Relaxed structures: P4/nmm CaHI(001) on Fm-3m BaS(100)

5 cells of CaHI(001) on 4 of BaS(100), with [2-10] along [011]; the film is strained by +0.7% and +0.7% in the plane and −0.8% along its normal. The learned potential PET-MAD placed the film on the substrate, for up to three pairs of terminations. DFT then relaxed up to 6 Å on each side of the interface, with the rest of the substrate held and the rest of the film rigid, and the same atoms of each slab alone.

The interface (24 Ba, 30 Ca, 30 H, 30 I and 24 S atoms), relaxed in r2SCAN+rVV10:
138
Lattice="9.034 0 0 0 9.034 0 0 0 56" pbc="T T F"
S 0.002 0.002 6.788
S 4.519 0.002 6.788
Ba 2.262 2.259 6.782
Ba 6.779 2.259 6.782
S 0.002 4.519 6.788
S 4.519 4.519 6.788
Ba 2.262 6.776 6.782
Ba 6.779 6.776 6.782
Ba 0.004 0.004 9.922
Ba 4.521 0.004 9.922
S 2.26 2.264 9.914
S 6.777 2.264 9.914
Ba 0.004 4.521 9.922
Ba 4.521 4.521 9.922
S 2.26 6.781 9.914
S 6.777 6.781 9.914
S 0 0 13.13
S 4.517 0 13.13
Ba 2.259 2.259 13.13
Ba 6.775 2.259 13.13
S 0 4.517 13.13
S 4.517 4.517 13.13
Ba 2.259 6.775 13.13
Ba 6.775 6.775 13.13
Ba 0 0 16.324
Ba 4.517 0 16.324
S 2.259 2.259 16.324
S 6.775 2.259 16.324
Ba 0 4.517 16.324
Ba 4.517 4.517 16.324
S 2.259 6.775 16.324
S 6.775 6.775 16.324
Ba 2.257 2.258 19.524
Ba 6.778 2.259 19.532
S 4.521 4.515 19.546
Ba 2.26 6.772 19.529
Ba 6.777 6.773 19.536
S 4.52 9.032 19.516
S 9.033 9.031 19.54
S 9.033 4.518 19.55
S 2.243 2.241 22.644
Ba 4.519 9.033 22.645
S 6.763 2.265 22.674
Ba 0 4.52 22.695
Ba 4.522 4.511 22.699
S 2.282 6.764 22.66
S 6.787 6.786 22.688
Ba 0.001 9.029 22.689
I 8.178 1.21 26.316
I 6.34 4.807 26.301
I 0.896 6.62 26.328
I 4.522 8.44 26.322
I 2.734 3.047 26.358
Ca 1.819 0.31 27.904
Ca 5.44 2.123 27.89
Ca 0.018 3.924 27.921
Ca 3.626 5.723 27.907
Ca 7.249 7.529 27.878
H 6.343 0.306 29.076
H 3.636 1.207 29.087
H 0.92 2.113 29.097
H 7.246 3.011 29.087
H 4.546 3.926 29.099
H 1.819 4.834 29.104
H 8.133 5.724 29.093
H 5.437 6.636 29.079
H 2.728 7.538 29.086
H 0.014 8.436 29.092
Ca 8.147 1.206 30.295
Ca 2.732 3.019 30.284
Ca 6.339 4.825 30.299
Ca 0.916 6.634 30.291
Ca 4.537 8.44 30.296
I 1.824 0.308 31.845
I 5.438 2.115 31.845
I 0.017 3.921 31.845
I 3.631 5.728 31.845
I 7.244 7.535 31.845
I 8.148 1.211 35.005
I 2.727 3.018 35.005
I 6.341 4.825 35.005
I 0.921 6.631 35.005
I 4.534 8.438 35.005
Ca 1.824 0.308 36.564
Ca 5.438 2.115 36.564
Ca 0.017 3.921 36.564
Ca 3.631 5.728 36.564
Ca 7.244 7.535 36.564
H 6.341 0.308 37.769
H 3.631 1.211 37.769
H 0.921 2.115 37.769
H 7.244 3.018 37.769
H 4.534 3.921 37.769
H 1.824 4.825 37.769
H 8.148 5.728 37.769
H 5.438 6.631 37.769
H 2.727 7.535 37.769
H 0.017 8.438 37.769
Ca 8.148 1.211 38.974
Ca 2.727 3.018 38.974
Ca 6.341 4.825 38.974
Ca 0.921 6.631 38.974
Ca 4.534 8.438 38.974
I 1.824 0.308 40.533
I 5.438 2.115 40.533
I 0.017 3.921 40.533
I 3.631 5.728 40.533
I 7.244 7.535 40.533
I 8.148 1.211 43.692
I 2.727 3.018 43.692
I 6.341 4.825 43.692
I 0.921 6.631 43.692
I 4.534 8.438 43.692
Ca 1.824 0.308 45.251
Ca 5.438 2.115 45.251
Ca 0.017 3.921 45.251
Ca 3.631 5.728 45.251
Ca 7.244 7.535 45.251
H 6.34 0.307 46.454
H 3.632 1.212 46.453
H 0.92 2.114 46.454
H 7.246 3.019 46.453
H 4.533 3.921 46.454
H 1.825 4.826 46.453
H 8.147 5.728 46.454
H 5.439 6.633 46.453
H 2.727 7.535 46.454
H 0.018 8.439 46.453
Ca 8.151 1.213 47.654
Ca 2.73 3.019 47.654
Ca 6.344 4.826 47.654
Ca 0.924 6.633 47.654
Ca 4.537 8.44 47.654
I 1.828 0.308 49.234
I 5.442 2.115 49.234
I 0.021 3.922 49.234
I 3.635 5.729 49.234
I 7.248 7.535 49.234

The strained slab of P4/nmm CaHI(001) alone (30 Ca, 30 H and 30 I atoms), relaxed in r2SCAN+rVV10:
90
Lattice="9.034 0 0 0 9.034 0 0 0 36" pbc="T T F"
I 8.151 1.21 6.544
I 2.725 3.013 6.546
I 6.343 4.824 6.545
I 0.921 6.629 6.545
I 4.53 8.436 6.545
Ca 1.822 0.308 8.125
Ca 5.436 2.118 8.124
Ca 0.016 3.924 8.131
Ca 3.628 5.728 8.125
Ca 7.243 7.537 8.122
H 6.336 0.308 9.322
H 3.626 1.21 9.321
H 0.922 2.114 9.324
H 7.239 3.019 9.331
H 4.53 3.919 9.326
H 1.816 4.823 9.325
H 8.145 5.729 9.327
H 5.433 6.63 9.325
H 2.726 7.535 9.327
H 0.013 8.438 9.326
Ca 8.146 1.209 10.53
Ca 2.725 3.016 10.531
Ca 6.338 4.824 10.53
Ca 0.916 6.631 10.531
Ca 4.532 8.438 10.524
I 1.823 0.304 12.066
I 5.437 2.111 12.066
I 0.016 3.918 12.066
I 3.63 5.724 12.066
I 7.243 7.531 12.066
I 8.147 1.207 15.226
I 2.727 3.014 15.226
I 6.34 4.821 15.226
I 0.92 6.628 15.226
I 4.533 8.435 15.226
Ca 1.823 0.304 16.785
Ca 5.437 2.111 16.785
Ca 0.016 3.918 16.785
Ca 3.63 5.724 16.785
Ca 7.243 7.531 16.785
H 6.34 0.304 17.99
H 3.63 1.207 17.99
H 0.92 2.111 17.99
H 7.243 3.014 17.99
H 4.533 3.918 17.99
H 1.823 4.821 17.99
H 8.147 5.724 17.99
H 5.437 6.628 17.99
H 2.727 7.531 17.99
H 0.016 8.435 17.99
Ca 8.147 1.207 19.195
Ca 2.727 3.014 19.195
Ca 6.34 4.821 19.195
Ca 0.92 6.628 19.195
Ca 4.533 8.435 19.195
I 1.823 0.304 20.754
I 5.437 2.111 20.754
I 0.016 3.918 20.754
I 3.63 5.724 20.754
I 7.243 7.531 20.754
I 8.147 1.207 23.913
I 2.727 3.014 23.913
I 6.34 4.821 23.913
I 0.92 6.628 23.913
I 4.533 8.435 23.913
Ca 1.823 0.304 25.473
Ca 5.437 2.111 25.473
Ca 0.016 3.918 25.473
Ca 3.63 5.724 25.473
Ca 7.243 7.531 25.473
H 6.339 0.304 26.675
H 3.631 1.208 26.674
H 0.919 2.111 26.675
H 7.245 3.015 26.674
H 4.532 3.917 26.675
H 1.824 4.822 26.674
H 8.146 5.724 26.675
H 5.438 6.629 26.674
H 2.726 7.531 26.675
H 0.018 8.436 26.674
Ca 8.15 1.209 27.875
Ca 2.73 3.016 27.875
Ca 6.343 4.823 27.875
Ca 0.923 6.629 27.875
Ca 4.536 8.436 27.875
I 1.827 0.304 29.456
I 5.441 2.111 29.456
I 0.02 3.918 29.456
I 3.634 5.725 29.456
I 7.248 7.532 29.456
